Relaxed structures: F-43m GaAs(110) on Amm2 BaTiO3(010)

3 cells of GaAs(110) on 3 of BaTiO3(010), with [1-1-2] along [10-1]; the film is strained by +0.6% and −0.6% in the plane and +0.2% along its normal. The learned potential PET-MAD placed the film on the substrate, for up to three pairs of terminations. DFT then relaxed up to 6 Å on each side of the interface, with the rest of the substrate held and the rest of the film rigid, and the same atoms of each slab alone.

The interface (36 As, 21 Ba, 36 Ga, 63 O and 21 Ti atoms), relaxed in r2SCAN+rVV10:
177
Lattice="3.9716 5.6833 0 -7.9432 5.6833 0 0 0 57.6" pbc="T T F"
O -5.959 7.101 7.07
O -1.988 7.101 7.07
O 1.984 7.101 7.07
Ba 0.003 0.006 8.13
Ba -3.968 5.689 8.13
Ba 0.003 5.689 8.13
O -3.977 3.015 8.227
O -0.005 3.015 8.227
O -3.977 8.698 8.227
Ti -1.976 2.628 8.313
Ti -5.948 8.311 8.313
Ti -1.976 8.311 8.313
O -5.961 4.432 9.614
O -1.989 4.432 9.614
O 1.982 4.432 9.614
O -1.985 1.513 9.733
O -5.957 7.196 9.733
O -1.985 7.196 9.733
O -0.003 0.065 11.063
Ba -3.969 2.854 11.113
Ba 0.003 2.854 11.113
Ti -5.951 5.599 11.059
Ti -1.98 5.599 11.059
Ti 1.992 5.599 11.059
O -3.975 5.748 11.063
O -0.003 5.748 11.063
Ba -3.969 8.537 11.113
O -1.986 1.513 12.523
O -5.957 4.354 12.477
O -1.986 4.354 12.477
O 1.986 4.354 12.477
O -5.957 7.196 12.523
O -1.986 7.196 12.523
Ba 0 0.007 13.917
Ti -1.986 2.783 13.917
O -3.972 2.919 13.917
O 0 2.919 13.917
Ba -3.972 5.691 13.917
Ba 0 5.691 13.917
Ti -5.957 8.466 13.917
Ti -1.986 8.466 13.917
O -3.972 8.603 13.917
O -1.986 1.513 15.311
O -5.957 7.196 15.311
O -1.986 7.196 15.311
O -5.957 4.354 15.357
O -1.986 4.354 15.357
O 1.986 4.354 15.357
O 0 0.078 16.751
Ba -3.972 2.849 16.751
Ba 0 2.849 16.751
Ti -5.957 5.625 16.751
Ti -1.986 5.625 16.751
Ti 1.986 5.625 16.751
O -3.972 5.761 16.751
O 0 5.761 16.751
Ba -3.972 8.532 16.751
O -5.957 4.354 18.145
O -1.986 4.354 18.145
O 1.986 4.354 18.145
O -1.986 1.513 18.191
O -5.957 7.196 18.191
O -1.986 7.196 18.191
Ba 0 0.007 19.585
Ti -1.986 2.783 19.585
O -3.972 2.919 19.585
O 0 2.919 19.585
Ba -3.972 5.691 19.585
Ba 0 5.691 19.585
Ti -5.957 8.466 19.585
Ti -1.986 8.466 19.585
O -3.972 8.603 19.585
O -1.99 7.141 21.007
O -5.96 7.152 21.033
O -1.978 1.478 21.066
O -5.959 4.311 21.099
O -1.981 4.322 21.061
O 1.99 4.342 21.112
Ti -2.015 5.709 22.323
Ba -3.975 2.889 22.39
Ba -0.005 2.882 22.386
Ti -5.935 5.668 22.397
O -3.964 5.736 22.441
Ti 1.991 5.71 22.406
Ba -3.979 8.581 22.376
O 0.017 0.072 22.512
O -0.004 5.76 22.475
O -2.031 7.205 23.815
O -2.01 4.355 23.907
O -5.882 7.16 23.892
O -5.918 4.398 24.002
O 2.003 4.379 23.987
O -1.947 1.443 24.052
Ti 1.974 2.823 25.078
Ti -2.074 3.004 25.141
Ti -2.041 8.455 25.115
O -3.962 2.887 25.227
O 0.104 2.885 25.213
Ba -0.09 5.733 25.184
O -3.932 8.729 25.247
Ba 0.026 0.082 25.265
Ba -3.972 5.752 25.493
O -2.067 7.182 26.526
O -1.813 3.834 26.781
O -5.84 7.508 26.752
Ga -0.681 3.8 28.25
As -5.084 4.126 28.167
As 1.178 2.003 28.29
As 0.497 5.955 28.265
Ga -1.5 7.4 28.286
Ga -7.005 5.321 28.838
As -3.111 6.857 30.153
Ga -5.184 8.16 30.224
As -1.85 3.063 30.284
Ga -3.838 4.521 30.25
Ga 1.446 6.388 30.388
As 3.326 4.85 30.501
Ga -0.533 3.531 32.288
As -5.13 3.996 32.276
As 0.093 5.903 32.335
Ga -1.9 7.33 32.255
As -6.491 7.756 32.271
Ga -7.11 5.392 32.364
As -1.858 3.041 34.298
Ga -3.843 4.467 34.298
As 3.438 4.935 34.298
Ga 1.452 6.361 34.298
As -3.181 6.83 34.298
Ga -5.167 8.256 34.298
As 1.452 2.094 36.3
Ga -0.534 3.519 36.3
As -5.167 3.988 36.3
Ga -7.153 5.414 36.3
As 0.128 5.883 36.3
Ga -1.857 7.308 36.3
As -1.858 3.041 38.301
Ga -3.843 4.467 38.302
As 3.438 4.935 38.301
Ga 1.452 6.361 38.302
As -3.181 6.83 38.301
Ga -5.167 8.256 38.302
As 1.452 2.094 40.303
Ga -0.534 3.519 40.303
As -5.167 3.988 40.303
Ga -7.153 5.414 40.303
As 0.128 5.883 40.303
Ga -1.857 7.308 40.303
As -1.858 3.041 42.305
Ga -3.843 4.467 42.305
As 3.438 4.935 42.305
Ga 1.452 6.361 42.305
As -3.181 6.83 42.305
Ga -5.167 8.256 42.305
As 1.452 2.094 44.306
Ga -0.534 3.519 44.306
As -5.167 3.988 44.306
Ga -7.153 5.414 44.306
As 0.128 5.883 44.306
Ga -1.857 7.308 44.306
As -1.836 3.053 46.322
Ga -3.831 4.475 46.29
Ga 1.465 6.37 46.29
As -3.159 6.841 46.322
Ga -5.155 8.264 46.29
As -4.483 10.63 46.322
As 1.442 2.098 48.291
As -5.177 3.992 48.291
As 0.118 5.887 48.291
Ga -0.55 3.521 48.391
Ga -7.169 5.416 48.391
Ga -1.874 7.31 48.391
Ga -3.462 4.611 49.879
Ga 1.834 6.505 49.879
Ga -4.786 8.4 49.879
As -1.684 3.109 50.547
As -3.008 6.898 50.547
As -4.332 10.687 50.547

The strained slab of F-43m GaAs(110) alone (36 As and 36 Ga atoms), relaxed in r2SCAN+rVV10:
72
Lattice="3.9716 5.6833 0 -7.9432 5.6833 0 0 0 35.84" pbc="T T F"
As -4.983 4.028 6.682
As 0.313 5.922 6.682
As -6.306 7.817 6.681
Ga -0.14 3.636 7.353
Ga -6.759 5.531 7.352
Ga -1.463 7.424 7.353
Ga -3.85 4.441 8.834
Ga 1.445 6.335 8.834
Ga -5.174 8.23 8.834
As -1.858 3.018 8.933
As -3.181 6.807 8.933
As -4.505 10.595 8.933
Ga -0.512 3.509 10.933
As -5.135 3.982 10.895
Ga -7.131 5.404 10.933
As 0.16 5.876 10.895
Ga -1.836 7.298 10.933
As -6.459 7.771 10.894
As -1.846 3.029 12.914
Ga -3.832 4.454 12.914
Ga 1.464 6.349 12.914
As -3.17 6.817 12.914
Ga -5.155 8.243 12.914
As -4.494 10.606 12.914
Ga -0.522 3.507 14.916
As -5.155 3.976 14.915
Ga -7.141 5.401 14.916
As 0.14 5.87 14.915
Ga -1.846 7.296 14.916
As -6.479 7.765 14.915
As -1.846 3.029 16.917
Ga -3.832 4.454 16.917
Ga 1.464 6.349 16.917
As -3.17 6.817 16.917
Ga -5.155 8.243 16.917
As -4.494 10.606 16.917
Ga -0.522 3.507 18.919
As -5.155 3.976 18.919
Ga -7.141 5.401 18.919
As 0.14 5.87 18.919
Ga -1.846 7.296 18.919
As -6.479 7.765 18.919
As -1.846 3.029 20.92
Ga -3.832 4.454 20.921
Ga 1.464 6.349 20.921
As -3.17 6.817 20.92
Ga -5.155 8.243 20.921
As -4.494 10.606 20.92
Ga -0.522 3.507 22.922
As -5.155 3.976 22.922
Ga -7.141 5.401 22.922
As 0.14 5.87 22.922
Ga -1.846 7.296 22.922
As -6.479 7.765 22.922
As -1.824 3.04 24.938
Ga -3.819 4.463 24.906
Ga 1.476 6.357 24.906
As -3.148 6.829 24.938
Ga -5.143 8.252 24.906
As -4.472 10.618 24.938
As 1.454 2.085 26.907
As -5.165 3.98 26.907
As 0.13 5.874 26.907
Ga -0.538 3.509 27.006
Ga -7.158 5.403 27.006
Ga -1.862 7.298 27.006
Ga -3.45 4.598 28.495
Ga 1.845 6.493 28.495
Ga -4.774 8.387 28.495
As -1.672 3.097 29.163
As -2.996 6.886 29.163
As -4.32 10.674 29.163
